Relaxed structures from a DFT study of SiMe3Cl adsorbed on Ge(100)-(2×1), with one H on each dimer atom

They can include metastable forms and reference structures, such as a clean host or a free molecule. Learned potentials proposed many of the starting structures, and made any amorphous part.

A slab (C3ClGe56H33Si), relaxed in r2SCAN+rVV10 with the first 32 atoms held:
94
Lattice="11.3135 0 0 0 11.3135 0 0 0 32" pbc="T T F"
H 3.677 0.849 5.007
H 9.331 0.846 5
H 4.808 1.98 5.007
H 10.467 1.982 5
H 0.846 3.674 5
H 6.505 3.677 5.007
H 1.982 4.811 5
H 7.637 4.808 5.007
H 3.674 6.503 5
H 9.334 6.505 5.007
H 4.811 7.639 5
H 10.465 7.637 5.007
H 0.849 9.334 5.007
H 6.503 9.331 5
H 1.98 10.465 5.007
H 7.639 10.467 5
Ge 2.828 0 5.937
Ge 8.485 0 5.937
Ge 0 2.828 5.937
Ge 5.657 2.828 5.937
Ge 2.828 5.657 5.937
Ge 8.485 5.657 5.937
Ge 0 8.485 5.937
Ge 5.657 8.485 5.937
Ge 1.414 1.414 7.352
Ge 7.071 1.414 7.352
Ge 4.243 4.243 7.352
Ge 9.899 4.243 7.352
Ge 1.414 7.071 7.352
Ge 7.071 7.071 7.352
Ge 4.243 9.899 7.352
Ge 9.899 9.899 7.352
Ge 11.293 0.023 8.757
Ge 8.509 2.807 8.757
Ge 2.806 2.85 8.759
Ge 0.023 5.633 8.76
Ge 5.635 5.678 8.757
Ge 2.85 8.461 8.756
Ge 8.464 8.506 8.758
Ge 5.678 11.292 8.758
Ge 4.242 1.414 10.086
Ge 7.073 4.243 10.081
Ge 9.9 7.069 10.086
Ge 1.415 9.9 10.08
Ge 9.908 1.422 10.252
Ge 1.414 4.24 10.259
Ge 4.237 7.064 10.25
Ge 7.072 9.899 10.251
Ge 2.824 0 11.446
Ge 5.66 2.83 11.443
Ge 8.488 5.65 11.447
Ge 0.003 8.486 11.443
Ge 8.494 0.007 11.699
Ge 0.005 2.831 11.729
Ge 2.826 5.652 11.722
Ge 5.652 8.477 11.7
Ge 1.501 1.328 13.018
Ge 7.004 1.498 12.989
Ge 4.329 4.154 13.01
Ge 9.817 4.326 13.018
Ge 7.145 6.987 12.989
Ge 1.328 7.154 13.008
Ge 9.986 9.83 12.99
Ge 4.161 9.97 12.988
Ge 5.155 0.505 14.233
Ge 8.995 7.979 14.235
Ge 3.395 2.261 14.251
Ge 7.955 3.356 14.27
Ge 6.194 5.125 14.261
Ge 10.752 6.219 14.251
Ge 2.299 9.018 14.261
Ge 0.53 10.78 14.27
H 5.527 0.132 15.68
H 3.08 2.58 15.716
H 8.316 2.972 15.714
H 5.821 5.511 15.705
H 11.078 5.901 15.715
H 8.622 8.35 15.681
H 2.684 8.643 15.704
H 0.147 11.141 15.714
H 2.002 5.978 16.3
H 3.276 4.758 16.413
Cl 0.258 3.062 16.46
C 2.526 5.308 16.984
H 3.051 5.925 17.718
Si 1.353 4.163 17.865
H 10.86 5.806 18.243
H 2.961 2.336 18.293
C 2.275 2.927 18.904
C 0.112 5.114 18.871
H 1.588 2.24 19.399
H 10.717 4.442 19.357
H 0.616 5.698 19.646
H 2.861 3.437 19.673

A slab (C3ClGe56H33Si), relaxed in r2SCAN+rVV10 with the first 32 atoms held:
94
Lattice="11.3135 0 0 0 11.3135 0 0 0 32" pbc="T T F"
H 3.677 0.849 5.007
H 9.331 0.846 5
H 4.808 1.98 5.007
H 10.467 1.982 5
H 0.846 3.674 5
H 6.505 3.677 5.007
H 1.982 4.811 5
H 7.637 4.808 5.007
H 3.674 6.503 5
H 9.334 6.505 5.007
H 4.811 7.639 5
H 10.465 7.637 5.007
H 0.849 9.334 5.007
H 6.503 9.331 5
H 1.98 10.465 5.007
H 7.639 10.467 5
Ge 2.828 0 5.937
Ge 8.485 0 5.937
Ge 0 2.828 5.937
Ge 5.657 2.828 5.937
Ge 2.828 5.657 5.937
Ge 8.485 5.657 5.937
Ge 0 8.485 5.937
Ge 5.657 8.485 5.937
Ge 1.414 1.414 7.352
Ge 7.071 1.414 7.352
Ge 4.243 4.243 7.352
Ge 9.899 4.243 7.352
Ge 1.414 7.071 7.352
Ge 7.071 7.071 7.352
Ge 4.243 9.899 7.352
Ge 9.899 9.899 7.352
Ge 11.292 0.021 8.758
Ge 8.506 2.807 8.758
Ge 2.807 2.852 8.757
Ge 0.024 5.636 8.757
Ge 5.634 5.679 8.76
Ge 2.85 8.462 8.76
Ge 8.462 8.506 8.757
Ge 5.678 11.291 8.757
Ge 4.243 1.415 10.081
Ge 7.069 4.242 10.086
Ge 9.9 7.072 10.08
Ge 1.414 9.898 10.086
Ge 9.9 1.415 10.251
Ge 1.423 4.251 10.252
Ge 4.24 7.069 10.259
Ge 7.064 9.893 10.25
Ge 2.83 0.002 11.443
Ge 5.651 2.83 11.447
Ge 8.487 5.658 11.443
Ge 0.001 8.48 11.447
Ge 0.008 2.836 11.699
Ge 2.831 5.66 11.73
Ge 5.652 8.481 11.721
Ge 8.478 11.307 11.699
Ge 1.499 1.346 12.989
Ge 6.988 1.486 12.988
Ge 4.327 4.158 13.02
Ge 9.831 4.328 12.989
Ge 7.154 6.984 13.007
Ge 1.328 7.156 13.02
Ge 9.97 9.817 12.988
Ge 4.154 9.983 13.01
Ge 7.98 3.336 14.234
Ge 0.506 10.81 14.234
Ge 5.126 0.533 14.261
Ge 3.357 2.294 14.27
Ge 6.221 5.093 14.25
Ge 10.778 6.186 14.27
Ge 9.017 7.955 14.26
Ge 2.262 9.05 14.252
H 5.51 0.158 15.704
H 2.974 2.651 15.715
H 8.352 2.963 15.68
H 5.907 5.418 15.715
H 11.136 5.804 15.715
H 8.641 8.338 15.703
H 2.582 8.735 15.717
H 0.133 11.182 15.681
Cl 3.035 5.869 16.364
H 5.988 7.598 16.421
H 4.741 8.85 16.451
C 5.261 8.106 17.057
H 5.815 8.639 17.836
Si 4.081 6.907 17.851
H 5.706 5.084 18.225
H 2.241 8.502 18.266
C 4.991 5.627 18.845
C 2.804 7.791 18.873
H 4.3 4.901 19.277
H 2.096 7.086 19.311
H 5.542 6.099 19.663
H 3.281 8.344 19.686

A slab (C3ClGe56H33Si), relaxed in r2SCAN+rVV10 with the first 32 atoms held:
94
Lattice="11.3135 0 0 0 11.3135 0 0 0 32" pbc="T T F"
H 3.677 0.849 5.007
H 9.331 0.846 5
H 4.808 1.98 5.007
H 10.467 1.982 5
H 0.846 3.674 5
H 6.505 3.677 5.007
H 1.982 4.811 5
H 7.637 4.808 5.007
H 3.674 6.503 5
H 9.334 6.505 5.007
H 4.811 7.639 5
H 10.465 7.637 5.007
H 0.849 9.334 5.007
H 6.503 9.331 5
H 1.98 10.465 5.007
H 7.639 10.467 5
Ge 2.828 0 5.937
Ge 8.485 0 5.937
Ge 0 2.828 5.937
Ge 5.657 2.828 5.937
Ge 2.828 5.657 5.937
Ge 8.485 5.657 5.937
Ge 0 8.485 5.937
Ge 5.657 8.485 5.937
Ge 1.414 1.414 7.352
Ge 7.071 1.414 7.352
Ge 4.243 4.243 7.352
Ge 9.899 4.243 7.352
Ge 1.414 7.071 7.352
Ge 7.071 7.071 7.352
Ge 4.243 9.899 7.352
Ge 9.899 9.899 7.352
Ge 11.292 0.021 8.758
Ge 8.506 2.807 8.758
Ge 2.807 2.852 8.757
Ge 0.024 5.636 8.757
Ge 5.634 5.679 8.76
Ge 2.85 8.462 8.76
Ge 8.463 8.506 8.757
Ge 5.678 11.291 8.757
Ge 4.243 1.416 10.081
Ge 7.069 4.242 10.086
Ge 9.901 7.072 10.081
Ge 1.413 9.897 10.085
Ge 9.9 1.415 10.251
Ge 1.422 4.25 10.253
Ge 4.24 7.068 10.259
Ge 7.065 9.894 10.251
Ge 2.829 0.002 11.441
Ge 5.651 2.83 11.448
Ge 8.487 5.658 11.441
Ge 0.001 8.479 11.448
Ge 0.007 2.835 11.701
Ge 2.831 5.659 11.731
Ge 5.653 8.481 11.719
Ge 8.48 11.308 11.701
Ge 1.5 1.344 12.99
Ge 6.988 1.486 12.99
Ge 4.328 4.157 13.022
Ge 9.829 4.329 12.99
Ge 7.154 6.983 13.006
Ge 1.329 7.155 13.021
Ge 9.972 9.817 12.99
Ge 4.155 9.983 13.004
Ge 7.98 3.337 14.237
Ge 0.509 10.808 14.236
Ge 5.127 0.53 14.259
Ge 3.358 2.292 14.27
Ge 6.221 5.095 14.253
Ge 10.776 6.187 14.27
Ge 9.015 7.956 14.26
Ge 2.268 9.049 14.251
H 5.51 0.151 15.702
H 2.976 2.646 15.716
H 8.354 2.963 15.683
H 5.904 5.427 15.716
H 11.131 5.805 15.716
H 8.635 8.338 15.703
H 2.602 8.732 15.713
H 0.137 11.181 15.683
Cl 3.014 5.839 16.35
H 5.977 7.527 16.626
H 4.731 8.777 16.568
C 5.21 8.037 17.212
Si 3.975 6.837 17.918
H 5.71 8.573 18.024
H 5.553 4.986 18.342
H 2.134 8.45 18.251
C 4.815 5.528 18.937
C 2.648 7.718 18.877
H 4.093 4.805 19.32
H 1.904 7.015 19.256
H 3.08 8.249 19.73
H 5.332 5.977 19.79

A slab (C3ClGe56H33Si), relaxed in r2SCAN+rVV10 with the first 32 atoms held:
94
Lattice="11.3135 0 0 0 11.3135 0 0 0 32" pbc="T T F"
H 3.677 0.849 5.007
H 9.331 0.846 5
H 4.808 1.98 5.007
H 10.467 1.982 5
H 0.846 3.674 5
H 6.505 3.677 5.007
H 1.982 4.811 5
H 7.637 4.808 5.007
H 3.674 6.503 5
H 9.334 6.505 5.007
H 4.811 7.639 5
H 10.465 7.637 5.007
H 0.849 9.334 5.007
H 6.503 9.331 5
H 1.98 10.465 5.007
H 7.639 10.467 5
Ge 2.828 0 5.937
Ge 8.485 0 5.937
Ge 0 2.828 5.937
Ge 5.657 2.828 5.937
Ge 2.828 5.657 5.937
Ge 8.485 5.657 5.937
Ge 0 8.485 5.937
Ge 5.657 8.485 5.937
Ge 1.414 1.414 7.352
Ge 7.071 1.414 7.352
Ge 4.243 4.243 7.352
Ge 9.899 4.243 7.352
Ge 1.414 7.071 7.352
Ge 7.071 7.071 7.352
Ge 4.243 9.899 7.352
Ge 9.899 9.899 7.352
Ge 11.292 0.021 8.757
Ge 8.507 2.807 8.757
Ge 2.807 2.852 8.758
Ge 0.024 5.635 8.759
Ge 5.633 5.678 8.758
Ge 2.851 8.46 8.757
Ge 8.465 8.506 8.758
Ge 5.679 11.292 8.758
Ge 4.245 1.418 10.083
Ge 7.07 4.242 10.082
Ge 9.903 7.072 10.085
Ge 1.413 9.894 10.082
Ge 9.901 1.416 10.25
Ge 1.42 4.248 10.257
Ge 4.237 7.066 10.256
Ge 7.07 9.897 10.252
Ge 5.655 2.834 11.45
Ge 8.485 5.656 11.44
Ge 2.829 11.31 11.435
Ge 0.006 8.48 11.453
Ge 8.487 0 11.705
Ge 0.003 2.833 11.707
Ge 2.828 5.658 11.732
Ge 5.653 8.479 11.708
Ge 1.497 1.331 12.987
Ge 6.995 1.495 12.994
Ge 4.331 4.163 13.023
Ge 9.82 4.328 12.997
Ge 7.149 6.984 12.995
Ge 1.332 7.155 13.029
Ge 9.98 9.821 12.996
Ge 4.157 9.976 12.992
Ge 5.135 0.518 14.244
Ge 3.37 2.276 14.243
Ge 9.005 7.961 14.249
Ge 7.964 3.354 14.254
Ge 6.205 5.121 14.271
Ge 10.764 6.196 14.265
Ge 2.295 9.033 14.269
Ge 0.528 10.792 14.252
H 5.504 0.145 15.692
H 2.991 2.602 15.694
H 8.347 2.974 15.697
H 5.866 5.499 15.72
H 11.094 5.825 15.718
H 8.624 8.339 15.693
H 2.678 8.699 15.719
H 0.152 11.18 15.694
Cl 2.812 5.673 16.255
H 1.124 2.881 17.074
H 0.098 4.206 17.628
H 4.215 2.978 17.712
C 0.982 3.614 17.87
Si 2.475 4.703 18.074
C 4.012 3.734 18.472
H 4.88 4.394 18.532
H 0.782 3.07 18.797
H 1.298 6.635 19.062
C 2.169 6.036 19.333
H 3.905 3.227 19.434
H 3.027 6.705 19.413
H 1.986 5.6 20.318
